Relaxed structures: In0.4375Ga0.5625As0.5625P0.4375/Al0.5Ga0.5As on GaAs0.5625P0.4375(001)

Each layer is strained to the substrate's lattice, and an alloy is one quasirandom cell.

Bulk In0.4375Ga0.5625As0.5625P0.4375, strained in its (001) plane (9 As, 9 Ga, 7 In and 7 P atoms), relaxed in r2SCAN+rVV10:
32
Lattice="7.8588 0 0 0 7.8588 0 0 0 11.86" pbc="T T T"
In 7.83 3.942 0.711
Ga 3.967 4.021 0.767
Ga 3.955 7.777 0.837
Ga 7.825 7.809 0.791
P 1.962 7.74 2.113
As 2.055 4.052 2.205
P 5.885 7.835 2.217
As 5.808 3.939 2.319
In 2.025 1.906 3.62
Ga 5.83 1.884 3.63
Ga 1.965 5.965 3.656
Ga 5.897 5.964 3.673
P 0.008 5.932 4.941
As 7.757 1.945 5.05
As 3.927 5.934 5.146
As 4.027 1.935 5.269
Ga 3.969 3.972 6.628
In 7.818 4.018 6.558
In 0.006 7.787 6.628
Ga 3.921 7.823 6.683
As 2.035 3.939 8.078
P 2.052 7.835 8.064
As 5.824 4.056 8.209
As 5.806 7.745 8.181
In 1.977 1.902 9.661
In 5.893 1.949 9.704
In 2.005 5.943 9.71
Ga 5.849 5.928 9.761
P 7.762 6 11.12
P 0.015 1.827 11.229
P 4.023 5.918 11.239
As 3.922 1.954 11.361

Bulk Al0.5Ga0.5As, strained in its (001) plane (Al0.5Ga0.5As), relaxed in r2SCAN+rVV10:
{"group": "C2", "cell": {"a": 11.114, "b": 11.114, "c": 11.501, "beta": 90.0}, "sites": [["Al", "4c", 0.125, 0.8749, 0.1256], ["Al", "4c", 0.1251, 0.3751, 0.1248], ["Al", "4c", 0.1251, 0.125, 0.3752], ["Al", "4c", 0.1251, 0.125, 0.8747], ["As", "2a", 0, 0.2499, 0], ["As", "2a", 0, 0.7503, 0], ["As", "2b", 0, 0.2499, 0.5], ["As", "2b", 0, 0.75, 0.5], ["As", "4c", 0.0001, 0.0001, 0.2502], ["As", "4c", 0.0001, 0.4998, 0.2502], ["As", "4c", 0.2498, 0.25, 0.25], ["As", "4c", 0.2499, 0.9999, 0.0002], ["As", "4c", 0.2499, 0.0001, 0.5002], ["As", "4c", 0.25, 0.25, 0.7496], ["Ga", "4c", 0.1247, 0.625, 0.8747], ["Ga", "4c", 0.1248, 0.625, 0.3752], ["Ga", "4c", 0.125, 0.3752, 0.6245], ["Ga", "4c", 0.1251, 0.8748, 0.6249]]}

A superlattice of the two layers (12 Al, 38 As, 27 Ga, 9 In and 10 P atoms), relaxed in r2SCAN:
96
Lattice="7.8588 0 0 0 7.8588 0 0 0 35.046" pbc="T T T"
In 7.825 3.928 0.712
Ga 3.955 3.958 0.687
Ga 3.94 7.829 0.759
Ga 7.836 7.832 0.788
P 1.977 7.772 2.091
As 2.07 4.025 2.172
P 5.865 7.848 2.169
As 5.779 3.93 2.276
In 2.029 1.911 3.629
Ga 5.823 1.885 3.608
Ga 1.978 5.962 3.607
Ga 5.878 5.966 3.628
P 0.005 5.933 4.893
As 7.748 1.947 5.037
As 3.923 5.936 5.126
As 4.035 1.937 5.267
In 7.811 4.029 6.54
Ga 3.967 3.977 6.621
In 0.003 7.78 6.608
Ga 3.92 7.821 6.672
As 2.031 3.939 8.071
P 2.051 7.834 8.056
As 5.82 4.058 8.206
As 5.804 7.743 8.175
In 1.987 1.899 9.664
In 5.885 1.948 9.706
In 2.015 5.943 9.708
Ga 5.843 5.929 9.762
P 7.764 6.003 11.106
P 0.016 1.827 11.221
P 4.026 5.919 11.263
As 3.924 1.953 11.392
In 7.83 3.947 12.555
Ga 7.825 7.806 12.64
Ga 3.967 4.025 12.669
Ga 3.962 7.772 12.742
P 1.935 7.725 13.99
As 2.027 4.064 14.086
P 5.921 7.831 14.11
As 5.841 3.943 14.197
In 1.974 1.902 15.471
Ga 5.885 1.893 15.515
Ga 1.917 5.967 15.561
Ga 5.942 5.955 15.573
As 4.011 1.93 17.049
As 7.776 1.948 17.026
P 0.002 5.92 16.969
As 3.928 5.94 16.969
Ga 3.946 3.957 18.397
Ga 7.843 3.99 18.367
Al 7.848 7.806 18.406
Ga 3.95 7.839 18.478
As 1.957 3.939 19.818
As 5.902 3.954 19.853
As 5.92 7.838 19.894
As 1.948 7.853 19.861
Al 1.956 1.975 21.279
Al 5.905 1.975 21.292
Al 1.964 5.886 21.292
Ga 5.898 5.886 21.333
As 0.004 1.968 22.742
As 3.928 1.966 22.724
As 0.015 5.891 22.757
As 3.919 5.895 22.751
Al 0.003 0.002 24.193
Al 3.929 0.006 24.189
Al 0.004 3.927 24.187
Ga 3.931 3.926 24.187
As 1.967 0.003 25.637
As 5.894 0.002 25.635
As 1.964 3.921 25.628
As 5.899 3.926 25.626
Al 1.964 1.969 27.076
Ga 5.893 1.972 27.08
Ga 1.966 5.883 27.073
Ga 5.894 5.885 27.075
As 0.004 1.968 28.519
As 3.925 1.979 28.513
As 0.001 5.89 28.523
As 3.929 5.879 28.514
Ga 3.929 0.001 29.925
Al 0.003 0.004 29.956
Ga 0.001 3.927 29.976
Ga 3.929 3.928 29.981
As 1.981 0.003 31.381
As 5.878 0.017 31.366
As 1.964 3.923 31.441
As 5.895 3.917 31.43
Al 1.976 5.921 32.847
Ga 5.88 5.926 32.813
Al 1.984 1.934 32.867
Al 5.871 1.933 32.866
As 7.841 5.998 34.234
As 7.854 1.836 34.262
As 3.93 1.947 34.35
As 3.947 5.913 34.29
